Relaxed structures from a DFT study of Zr in place of Hf at the head-to-tail 90° domain wall on (011) in polar orthorhombic (Pca21) Hf0.5Zr0.5O2

They can include metastable forms and reference structures, such as a clean host or a free molecule. Learned potentials proposed many of the starting structures, and made any amorphous part.

The defect with the wall at one place (Hf43O176Zr45), relaxed in r2SCAN+rVV10:
264
Lattice="7.1427 5.2514 0 0 10.5027 0 3.5713 -0.0123 39.4817" pbc="T T T"
O 1.458 3.402 0.301
O 1.458 8.654 0.301
O 4.919 3.737 0.776
O 1.532 6.098 0.792
O 4.919 8.988 0.776
O 1.531 11.349 0.792
Zr 3.2 2.502 0.929
Zr 3.2 7.753 0.929
Zr 6.737 7.96 0.861
Zr 6.738 13.211 0.861
O 5.064 6.365 0.989
O 5.063 11.616 0.989
O 6.822 9.709 2.175
O 6.822 14.961 2.175
O 2.982 4.114 2.495
O 2.982 9.365 2.495
Hf 4.874 5.068 2.624
O 7.174 7.106 2.634
Hf 4.874 10.32 2.623
O 7.174 12.357 2.635
O 3.192 6.706 2.739
O 3.192 11.958 2.74
Hf 1.347 5.423 2.766
Hf 1.347 10.675 2.766
O 4.976 8.59 3.874
O 4.976 13.841 3.875
Zr 3.024 2.783 4.423
O 1.176 3.826 4.355
O 5.41 5.959 4.363
Zr 3.024 8.034 4.423
O 1.176 9.077 4.355
O 5.41 11.211 4.364
O 1.436 1.197 4.622
O 1.436 6.448 4.622
Zr 6.68 7.72 4.569
Zr 6.681 12.971 4.569
O 3.197 4.54 5.676
O 3.197 9.792 5.676
O 3.691 7.173 6.144
O 6.491 9.306 6.14
O 3.691 12.424 6.144
O 6.491 14.557 6.14
Hf 1.215 5.081 6.212
Hf 1.215 10.333 6.212
Hf 4.893 5.417 6.343
Hf 4.893 10.669 6.343
O 6.762 6.652 6.409
O 6.762 11.903 6.409
O 1.395 3.33 7.421
O 1.395 8.582 7.421
O 4.699 3.851 7.935
O 1.876 5.947 7.926
O 4.699 9.102 7.935
O 1.876 11.198 7.926
Zr 6.553 8.041 8.012
Zr 6.553 13.293 8.013
Zr 3.092 2.465 8.126
Zr 3.092 7.717 8.126
O 4.968 6.462 8.206
O 4.968 11.713 8.206
O 6.749 4.553 9.241
O 6.749 9.804 9.241
O 2.897 4.048 9.718
O 7.26 7.177 9.716
O 2.897 9.3 9.718
O 7.26 12.428 9.716
Hf 4.755 5.09 9.787
Hf 4.755 10.342 9.787
Hf 1.308 5.418 9.917
Hf 1.308 10.67 9.917
O 3.167 6.653 9.987
O 3.167 11.905 9.987
O 4.947 3.337 10.996
O 4.947 8.589 10.996
O 1.116 3.852 11.505
O 5.424 5.952 11.497
O 1.117 9.103 11.506
O 5.423 11.204 11.498
Zr 2.962 2.785 11.586
Zr 2.962 8.037 11.585
Zr 6.644 7.724 11.7
Zr 6.645 12.976 11.701
O 1.378 1.21 11.782
O 1.378 6.461 11.782
O 3.154 4.528 12.866
O 3.155 9.778 12.868
O 3.661 1.91 13.288
O 6.466 4.055 13.284
O 3.662 7.161 13.287
O 6.466 9.306 13.285
Hf 8.304 10.351 13.366
Hf 8.304 15.603 13.367
Hf 4.87 5.407 13.496
Hf 4.87 10.659 13.496
O 6.703 6.666 13.552
O 6.703 11.917 13.553
O 1.335 3.37 14.62
O 1.335 8.623 14.62
O 1.746 0.753 15.072
O 4.752 3.82 15.086
O 1.748 6.005 15.07
O 4.754 9.071 15.088
Zr 6.541 7.996 15.185
Zr 6.54 13.249 15.186
Zr 3.067 2.509 15.26
Zr 3.067 7.761 15.257
O 4.931 6.422 15.357
O 4.931 11.673 15.36
O 6.725 4.429 16.66
O 6.728 9.678 16.664
O 2.935 4.114 16.754
O 2.937 9.364 16.758
O 7.119 7.074 16.906
O 7.126 12.328 16.903
Hf 4.716 5.105 16.978
Hf 4.718 10.354 16.977
O 3.054 1.471 17.069
Hf 8.462 5.389 17.08
O 3.057 6.725 17.067
Hf 8.463 10.644 17.079
O 4.924 3.409 18.254
O 4.926 8.662 18.269
O 4.862 6.102 18.742
O 8.607 8.98 18.723
O 4.882 11.367 18.728
O 8.601 14.231 18.723
Zr 6.788 7.947 18.811
Zr 6.78 13.2 18.81
Zr 3.181 2.502 18.877
O 8.457 6.356 18.936
Zr 3.179 7.751 18.878
O 8.464 11.607 18.937
O 6.7 4.451 20.125
O 6.716 9.698 20.129
O 3.4 4.111 20.445
O 3.383 9.356 20.447
Hf 8.643 5.062 20.575
O 6.356 7.099 20.589
Hf 8.658 10.318 20.578
O 6.367 12.355 20.59
O 3.182 1.456 20.683
Hf 5.036 5.419 20.717
O 3.188 6.701 20.689
Zr 5.04 10.661 20.713
O 8.548 8.586 21.828
O 8.544 13.838 21.834
O 5.203 3.818 22.307
O 8.113 5.953 22.318
O 5.201 9.06 22.317
O 8.117 11.205 22.32
Zr 3.355 2.776 22.376
Zr 3.352 8.026 22.379
Zr 6.846 7.711 22.524
Zr 6.843 12.965 22.526
O 4.943 6.438 22.573
O 4.942 11.695 22.578
O 3.182 4.532 23.629
O 3.182 9.784 23.631
O 2.684 1.915 24.098
O 7.029 4.047 24.096
O 2.687 7.165 24.101
O 7.031 9.297 24.095
Hf 5.163 5.073 24.166
Hf 5.164 10.323 24.167
Hf 8.629 5.409 24.299
Hf 8.629 10.66 24.3
O 6.758 6.644 24.364
O 6.759 11.894 24.365
O 4.982 3.32 25.373
O 4.983 8.572 25.377
O 4.498 5.937 25.881
O 8.823 9.095 25.891
O 4.498 11.188 25.881
O 8.823 14.346 25.891
Zr 6.967 8.034 25.969
Zr 6.967 13.286 25.969
Zr 3.286 2.456 26.081
Zr 3.286 7.707 26.083
O 8.551 6.453 26.162
O 8.552 11.705 26.163
O 6.769 4.549 27.192
O 6.77 9.8 27.192
O 3.483 4.036 27.673
Hf 8.765 5.079 27.744
O 6.253 7.172 27.673
O 3.483 9.287 27.674
Hf 8.766 10.33 27.744
O 6.252 12.424 27.672
O 3.206 1.391 27.944
Hf 5.067 5.412 27.872
O 3.207 6.642 27.945
Hf 5.067 10.663 27.872
O 8.566 8.572 28.94
O 8.566 13.823 28.94
Zr 3.415 2.783 29.54
O 5.269 3.849 29.465
O 8.082 5.939 29.455
Zr 3.415 8.034 29.541
O 5.27 9.1 29.465
O 8.082 11.19 29.455
O 4.996 6.456 29.739
Zr 6.871 7.709 29.657
O 4.995 11.707 29.739
Zr 6.871 12.96 29.657
O 3.213 4.548 30.766
O 3.213 9.799 30.767
O 7.068 4.039 31.249
O 9.841 7.172 31.246
O 7.067 9.29 31.249
O 9.841 12.424 31.246
Hf 5.209 5.083 31.318
Hf 5.209 10.335 31.318
Hf 8.655 5.412 31.447
Hf 8.655 10.664 31.447
O 6.795 6.645 31.519
O 6.795 11.896 31.519
O 5.014 3.329 32.525
O 5.014 8.58 32.525
O 4.535 5.944 33.028
O 8.845 9.097 33.037
O 4.534 11.195 33.028
O 8.845 14.349 33.037
Zr 7 8.03 33.117
Zr 7 13.282 33.117
Zr 3.316 2.466 33.231
Zr 3.317 7.717 33.231
O 8.583 6.455 33.314
O 8.583 11.706 33.314
O 6.805 4.52 34.398
O 6.806 9.772 34.398
O 3.494 4.047 34.816
O 6.296 7.154 34.818
O 3.494 9.299 34.816
O 6.297 12.406 34.818
Hf 8.799 5.093 34.898
Hf 8.799 10.344 34.898
Hf 5.089 5.399 35.027
Hf 5.089 10.651 35.027
O 3.256 1.407 35.084
O 3.256 6.658 35.084
O 8.624 8.615 36.153
O 8.624 13.866 36.152
O 5.204 3.812 36.619
O 8.211 5.998 36.602
O 5.204 9.064 36.619
O 8.211 11.249 36.602
Zr 3.418 2.737 36.718
Zr 3.418 7.989 36.718
Zr 6.892 7.755 36.789
Zr 6.891 13.006 36.789
O 5.028 6.413 36.891
O 5.028 11.665 36.891
O 10.372 9.671 38.196
O 10.372 14.922 38.196
O 7.022 4.108 38.287
O 7.022 9.359 38.288
O 9.979 7.066 38.438
O 9.979 12.318 38.438
Hf 5.24 5.095 38.51
Hf 5.24 10.346 38.51
Hf 8.636 5.386 38.611
O 6.903 6.718 38.598
Hf 8.636 10.637 38.611
O 6.903 11.97 38.598

The defect with the wall at one place (Hf43O176Zr45), relaxed in r2SCAN+rVV10:
264
Lattice="7.1427 5.2514 0 0 10.5027 0 3.5713 -0.0123 39.4817" pbc="T T T"
O 1.462 3.401 0.309
O 1.462 8.652 0.309
O 4.924 3.736 0.784
O 1.536 6.096 0.8
O 4.924 8.987 0.784
O 1.536 11.347 0.8
Zr 3.205 2.501 0.937
Zr 3.205 7.753 0.937
Zr 6.742 7.959 0.869
Zr 6.742 13.21 0.869
O 5.069 6.364 0.997
O 5.069 11.615 0.997
O 6.828 9.708 2.183
O 6.828 14.96 2.183
O 2.988 4.112 2.503
O 2.988 9.364 2.502
Hf 4.88 5.067 2.632
O 7.181 7.106 2.642
Hf 4.88 10.319 2.632
O 7.181 12.357 2.642
O 3.199 6.705 2.747
O 3.199 11.956 2.747
Hf 1.353 5.422 2.774
Hf 1.353 10.674 2.774
O 4.983 8.588 3.881
O 4.983 13.84 3.881
Zr 3.031 2.782 4.431
O 1.184 3.825 4.363
O 5.42 5.958 4.371
Zr 3.031 8.034 4.431
O 1.184 9.077 4.363
O 5.42 11.209 4.371
O 1.444 1.196 4.63
O 1.444 6.448 4.63
Zr 6.688 7.719 4.577
Zr 6.688 12.97 4.577
O 3.206 4.54 5.682
O 3.206 9.791 5.682
O 6.5 9.304 6.147
O 6.5 14.556 6.148
Hf 1.224 5.08 6.219
O 3.703 7.173 6.151
Hf 1.224 10.331 6.219
O 3.703 12.424 6.151
Hf 4.902 5.417 6.351
O 6.771 6.651 6.417
Hf 4.902 10.668 6.351
O 6.771 11.902 6.417
O 1.405 3.328 7.426
O 1.406 8.579 7.426
O 4.708 3.852 7.942
O 1.89 5.944 7.932
O 4.708 9.103 7.942
O 1.89 11.196 7.932
Zr 6.563 8.042 8.019
Zr 6.563 13.293 8.02
Zr 3.103 2.463 8.133
Zr 3.102 7.714 8.133
O 4.98 6.462 8.214
O 4.98 11.713 8.214
O 6.762 4.557 9.242
O 6.762 9.808 9.242
O 2.905 4.043 9.724
O 7.278 7.179 9.723
O 2.905 9.295 9.724
O 7.279 12.431 9.723
Hf 4.765 5.087 9.794
Hf 4.765 10.338 9.794
Hf 1.321 5.419 9.923
Hf 1.321 10.671 9.923
O 3.182 6.65 9.995
O 3.182 11.901 9.995
O 4.965 3.328 10.989
O 4.965 8.58 10.989
O 1.119 3.857 11.514
O 5.449 5.947 11.504
O 1.119 9.108 11.514
O 5.448 11.198 11.505
Zr 2.974 2.79 11.59
Zr 2.974 8.042 11.59
Zr 6.66 7.716 11.706
Zr 6.66 12.968 11.706
O 1.393 1.213 11.789
O 1.393 6.464 11.789
O 3.176 4.556 12.814
O 3.176 9.807 12.816
O 3.69 1.929 13.295
O 6.464 4.047 13.297
O 3.691 7.18 13.294
O 6.463 9.298 13.298
Hf 8.322 10.342 13.367
Hf 8.322 15.594 13.367
Hf 4.877 5.42 13.496
Hf 4.877 10.672 13.496
O 6.736 6.652 13.567
O 6.736 11.904 13.568
O 1.375 3.336 14.573
O 1.375 8.588 14.572
O 1.853 0.701 15.078
O 4.686 3.854 15.085
O 1.854 5.952 15.076
O 4.686 9.105 15.086
Zr 6.532 8.037 15.164
Zr 6.532 13.29 15.165
Zr 3.073 2.474 15.281
Zr 3.072 7.724 15.279
O 4.948 6.463 15.362
O 4.948 11.715 15.363
O 6.725 4.53 16.445
O 6.725 9.78 16.445
O 2.895 4.056 16.863
Hf 4.733 5.101 16.947
O 7.232 7.163 16.867
O 2.895 9.305 16.865
Hf 4.731 10.351 16.945
O 7.239 12.416 16.864
O 3.133 1.414 17.135
Hf 8.442 5.407 17.076
O 3.134 6.667 17.132
Hf 8.442 10.659 17.075
O 4.906 3.374 18.201
O 4.906 8.634 18.218
O 5.332 11.265 18.641
O 5.318 6.01 18.651
O 8.326 9.074 18.665
O 8.323 14.324 18.665
Zr 2.97 2.748 18.768
Zr 6.642 7.762 18.839
Zr 2.967 7.996 18.766
Zr 6.64 13.014 18.839
O 8.501 6.422 18.939
O 8.505 11.673 18.937
O 3.159 4.432 20.239
O 3.144 9.681 20.237
O 6.506 4.115 20.336
O 6.525 9.36 20.348
O 3.542 1.829 20.49
O 3.55 7.077 20.49
Hf 8.284 5.105 20.561
O 6.628 6.726 20.648
Hf 8.299 10.359 20.563
Hf 4.894 5.396 20.661
Zr 4.893 10.63 20.659
O 6.642 11.978 20.65
O 8.507 8.654 21.842
O 8.5 13.906 21.837
O 5.04 3.731 22.308
O 8.425 6.094 22.327
O 5.037 8.97 22.317
O 8.453 11.352 22.326
Zr 3.223 2.702 22.399
Zr 3.213 7.943 22.4
O 4.895 6.354 22.522
Zr 6.763 7.748 22.463
O 4.898 11.612 22.525
Zr 6.758 13.002 22.462
O 3.14 4.447 23.717
O 3.135 9.699 23.71
O 6.976 4.107 24.031
O 6.977 9.359 24.029
O 2.788 1.843 24.171
Hf 5.086 5.063 24.16
O 2.792 7.094 24.177
Hf 5.085 10.309 24.158
Hf 8.612 5.416 24.302
O 6.767 6.701 24.274
Hf 8.614 10.666 24.303
O 6.772 11.95 24.27
O 4.985 3.33 25.41
O 4.984 8.583 25.414
O 4.553 5.952 25.903
O 8.783 9.068 25.892
O 4.552 11.203 25.899
O 8.784 14.319 25.891
Zr 6.935 8.026 25.961
Zr 6.936 13.277 25.959
Zr 3.28 2.46 26.104
Zr 3.281 7.711 26.109
O 8.524 6.439 26.157
O 8.524 11.69 26.159
O 6.764 4.53 27.214
O 6.764 9.782 27.215
O 3.469 4.046 27.677
Hf 8.745 5.073 27.749
O 6.27 7.164 27.682
O 3.469 9.298 27.678
Hf 8.745 10.323 27.75
O 6.27 12.416 27.681
O 3.199 1.393 27.945
Hf 5.068 5.408 27.882
O 3.198 6.643 27.948
Hf 5.068 10.66 27.88
O 8.566 8.573 28.96
O 8.566 13.824 28.96
O 5.262 3.842 29.473
O 8.085 5.938 29.464
O 5.262 9.093 29.473
O 8.084 11.189 29.464
Zr 3.408 2.781 29.55
Zr 3.408 8.033 29.552
O 4.993 6.453 29.744
Zr 6.869 7.708 29.665
O 4.992 11.704 29.743
Zr 6.869 12.959 29.664
O 3.212 4.544 30.78
O 3.212 9.795 30.781
O 7.064 4.039 31.257
Hf 5.206 5.081 31.327
O 9.843 7.168 31.255
O 7.064 9.29 31.258
Hf 5.206 10.333 31.326
O 9.843 12.419 31.256
Hf 8.653 5.41 31.456
O 6.794 6.644 31.526
Hf 8.653 10.661 31.455
O 6.793 11.896 31.525
O 5.014 3.328 32.535
O 5.014 8.579 32.535
O 4.537 5.943 33.037
O 8.844 9.094 33.045
O 4.537 11.194 33.037
O 8.844 14.345 33.045
Zr 6.999 8.028 33.125
Zr 6.999 13.28 33.125
Zr 3.316 2.464 33.24
Zr 3.316 7.716 33.24
O 8.583 6.452 33.322
O 8.582 11.704 33.322
O 6.806 4.518 34.408
O 6.806 9.769 34.409
O 3.495 4.046 34.824
O 6.298 7.152 34.827
O 3.495 9.297 34.824
O 6.299 12.403 34.827
Hf 8.8 5.091 34.907
Hf 8.8 10.342 34.907
Hf 5.091 5.398 35.036
Hf 5.091 10.649 35.036
O 3.257 1.406 35.093
O 3.258 6.657 35.093
O 8.627 8.613 36.161
O 8.627 13.865 36.161
O 5.207 3.811 36.628
O 8.214 5.996 36.611
O 5.207 9.062 36.628
O 8.214 11.247 36.611
Zr 3.421 2.736 36.727
Zr 3.421 7.987 36.727
Zr 6.894 7.753 36.798
Zr 6.894 13.004 36.798
O 5.03 6.412 36.899
O 5.03 11.663 36.899
O 10.376 9.669 38.205
O 10.375 14.921 38.205
O 7.026 4.106 38.295
O 7.026 9.358 38.296
O 9.983 7.065 38.446
O 9.982 12.316 38.446
Hf 5.244 5.093 38.518
Hf 5.244 10.345 38.518
Hf 8.64 5.384 38.62
O 6.907 6.717 38.606
Hf 8.64 10.636 38.62
O 6.907 11.968 38.606

The defect with the wall at one place (Hf43O176Zr45), relaxed in r2SCAN+rVV10:
264
Lattice="7.1427 5.2514 0 0 10.5027 0 3.5713 -0.0123 39.4817" pbc="T T T"
O 1.448 3.398 0.309
O 1.448 8.65 0.31
O 4.907 3.737 0.783
O 1.529 6.092 0.802
O 4.907 8.988 0.783
O 1.529 11.344 0.802
Zr 3.189 2.499 0.939
Zr 3.189 7.75 0.939
Zr 6.726 7.961 0.868
Zr 6.726 13.212 0.868
O 5.054 6.365 0.997
O 5.054 11.616 0.997
O 6.813 9.71 2.182
O 6.813 14.961 2.182
O 2.974 4.11 2.504
O 2.974 9.361 2.504
Hf 4.865 5.067 2.632
O 7.171 7.107 2.641
Hf 4.865 10.318 2.632
O 7.17 12.359 2.641
O 3.187 6.702 2.749
O 3.187 11.954 2.749
Hf 1.339 5.421 2.775
Hf 1.339 10.673 2.775
O 4.971 8.587 3.88
O 4.971 13.839 3.881
Zr 3.019 2.782 4.431
O 1.172 3.825 4.364
O 5.41 5.956 4.37
Zr 3.019 8.033 4.431
O 1.172 9.077 4.363
O 5.41 11.207 4.371
O 1.432 1.196 4.63
O 1.432 6.448 4.63
Zr 6.676 7.718 4.576
Zr 6.676 12.97 4.576
O 3.195 4.54 5.681
O 3.195 9.791 5.681
O 6.489 9.303 6.148
O 6.489 14.554 6.148
Hf 1.213 5.079 6.219
O 3.694 7.173 6.151
Hf 1.213 10.331 6.219
O 3.693 12.424 6.151
Hf 4.892 5.416 6.351
O 6.761 6.65 6.416
Hf 4.892 10.667 6.351
O 6.761 11.901 6.417
O 1.396 3.326 7.425
O 1.397 8.578 7.424
O 4.699 3.851 7.942
O 1.883 5.943 7.932
O 4.699 9.102 7.942
O 1.883 11.194 7.932
Zr 6.554 8.041 8.019
Zr 6.554 13.293 8.02
Zr 3.094 2.462 8.133
Zr 3.094 7.713 8.133
O 4.971 6.461 8.214
O 4.971 11.713 8.214
O 6.754 4.557 9.24
O 6.754 9.808 9.241
O 2.897 4.042 9.724
O 7.273 7.18 9.722
O 2.897 9.293 9.723
O 7.274 12.431 9.722
Hf 4.758 5.085 9.793
Hf 4.758 10.336 9.793
Hf 1.314 5.418 9.922
Hf 1.313 10.67 9.922
O 3.175 6.649 9.995
O 3.175 11.9 9.995
O 4.96 3.325 10.986
O 4.959 8.577 10.986
O 1.111 3.857 11.514
O 5.446 5.944 11.503
O 1.112 9.109 11.514
O 5.446 11.196 11.503
Zr 2.968 2.791 11.589
Zr 2.968 8.042 11.589
Zr 6.654 7.714 11.705
Zr 6.654 12.966 11.705
O 1.388 1.212 11.789
O 1.388 6.464 11.789
O 3.172 4.559 12.807
O 3.172 9.811 12.808
O 3.692 1.932 13.293
O 6.455 4.042 13.295
O 3.693 7.183 13.293
O 6.455 9.293 13.295
Hf 8.316 10.338 13.365
Hf 8.316 15.59 13.366
Hf 4.873 5.42 13.494
Hf 4.873 10.672 13.493
O 6.734 6.649 13.568
O 6.734 11.9 13.568
O 1.377 3.327 14.558
O 1.377 8.579 14.556
O 1.863 0.695 15.076
O 4.672 3.859 15.085
O 1.863 5.946 15.074
O 4.671 9.11 15.086
Zr 6.527 8.042 15.161
Zr 6.528 13.294 15.161
Zr 3.072 2.466 15.277
Zr 3.071 7.716 15.276
O 4.947 6.466 15.36
O 4.947 11.717 15.36
O 6.731 4.558 16.384
O 6.73 9.808 16.383
O 2.877 4.047 16.867
Hf 4.735 5.092 16.939
O 7.245 7.181 16.866
O 2.876 9.296 16.87
Hf 4.733 10.342 16.936
O 7.253 12.435 16.862
O 3.149 1.401 17.14
Hf 8.432 5.421 17.068
O 3.151 6.653 17.138
Hf 8.431 10.672 17.066
O 4.931 3.339 18.143
O 4.93 8.595 18.155
O 5.41 5.955 18.649
O 5.42 11.21 18.636
Zr 2.946 2.789 18.736
Zr 2.943 8.035 18.735
O 8.243 9.107 18.654
O 8.24 14.358 18.655
Zr 6.631 12.978 18.85
O 8.504 6.463 18.934
Zr 6.631 7.725 18.852
O 8.506 11.715 18.931
O 3.142 4.534 20.013
O 3.129 9.78 20.014
O 3.643 1.919 20.441
O 6.452 4.056 20.438
O 3.648 7.165 20.441
O 6.467 9.302 20.441
Hf 8.286 5.102 20.521
Hf 8.297 10.355 20.52
Hf 4.858 5.409 20.649
Zr 4.855 10.651 20.645
O 6.69 6.666 20.705
O 6.701 11.923 20.705
O 8.472 8.626 21.778
O 8.469 13.876 21.775
O 4.743 3.821 22.239
O 8.879 6.006 22.225
O 8.884 11.256 22.227
Zr 6.537 7.994 22.343
O 4.748 9.062 22.252
Zr 6.532 13.248 22.34
Zr 3.059 2.511 22.416
Zr 3.057 7.76 22.415
O 4.922 6.418 22.513
O 4.925 11.677 22.519
O 6.721 4.429 23.815
O 6.723 9.68 23.819
O 2.931 4.114 23.916
O 2.929 9.366 23.911
Hf 4.713 5.103 24.134
O 7.117 7.074 24.063
Hf 4.714 10.352 24.135
O 7.12 12.327 24.061
O 3.049 1.471 24.224
Hf 8.458 5.391 24.236
O 3.051 6.724 24.224
Hf 8.459 10.643 24.237
O 4.925 3.398 25.408
O 4.924 8.65 25.411
O 4.858 6.094 25.899
O 8.604 8.98 25.884
O 4.859 11.346 25.898
O 8.604 14.231 25.882
Zr 3.181 2.498 26.035
Zr 3.181 7.748 26.037
Zr 6.785 7.951 25.971
Zr 6.786 13.201 25.969
O 8.461 6.357 26.095
O 8.461 11.608 26.096
O 6.704 4.447 27.286
O 6.703 9.699 27.287
O 3.399 4.109 27.602
O 3.399 9.36 27.602
Hf 8.651 5.062 27.732
O 6.357 7.095 27.745
Hf 8.651 10.313 27.732
O 6.358 12.346 27.744
O 3.193 1.45 27.844
O 3.192 6.701 27.846
Hf 5.037 5.415 27.874
Hf 5.036 10.668 27.873
O 8.551 8.585 28.987
O 8.551 13.837 28.987
Zr 3.359 2.774 29.532
O 5.206 3.816 29.463
O 8.123 5.954 29.474
Zr 3.36 8.025 29.533
O 5.205 9.067 29.464
O 8.122 11.205 29.474
O 4.949 6.439 29.729
Zr 6.847 7.714 29.679
O 4.949 11.691 29.729
Zr 6.847 12.965 29.678
O 3.19 4.527 30.794
O 3.19 9.778 30.794
O 7.033 4.051 31.251
Hf 5.169 5.077 31.322
O 9.844 7.161 31.255
O 7.033 9.302 31.251
Hf 5.169 10.328 31.322
O 9.844 12.413 31.255
Hf 8.637 5.408 31.454
O 6.769 6.647 31.517
Hf 8.637 10.659 31.454
O 6.769 11.899 31.517
O 4.998 3.331 32.546
O 4.998 8.582 32.546
O 4.523 5.944 33.036
O 8.819 9.088 33.044
O 4.523 11.195 33.036
O 8.819 14.34 33.044
Zr 6.975 8.027 33.126
Zr 6.975 13.279 33.126
Zr 3.297 2.465 33.238
Zr 3.297 7.716 33.238
O 8.563 6.45 33.317
O 8.563 11.701 33.317
O 6.789 4.514 34.415
O 6.789 9.765 34.415
O 3.474 4.048 34.822
O 6.285 7.148 34.828
O 3.474 9.299 34.822
O 6.285 12.399 34.828
Hf 8.78 5.091 34.906
Hf 8.78 10.342 34.906
Hf 5.072 5.396 35.035
Hf 5.072 10.647 35.035
O 3.24 1.407 35.09
O 3.24 6.659 35.089
O 8.61 8.615 36.164
O 8.61 13.866 36.164
O 5.186 3.807 36.627
O 8.203 5.998 36.611
O 5.186 9.059 36.627
O 8.203 11.25 36.611
Zr 3.402 2.733 36.727
Zr 3.402 7.985 36.726
Zr 6.877 7.753 36.798
Zr 6.877 13.005 36.798
O 5.013 6.409 36.898
O 5.013 11.66 36.898
O 10.359 9.665 38.21
O 10.359 14.917 38.21
O 7.009 4.109 38.292
O 7.008 9.36 38.292
O 9.971 7.061 38.448
O 9.971 12.313 38.448
Hf 5.227 5.092 38.518
Hf 5.226 10.343 38.518
Hf 8.624 5.384 38.62
O 6.893 6.719 38.605
Hf 8.624 10.636 38.62
O 6.892 11.97 38.605
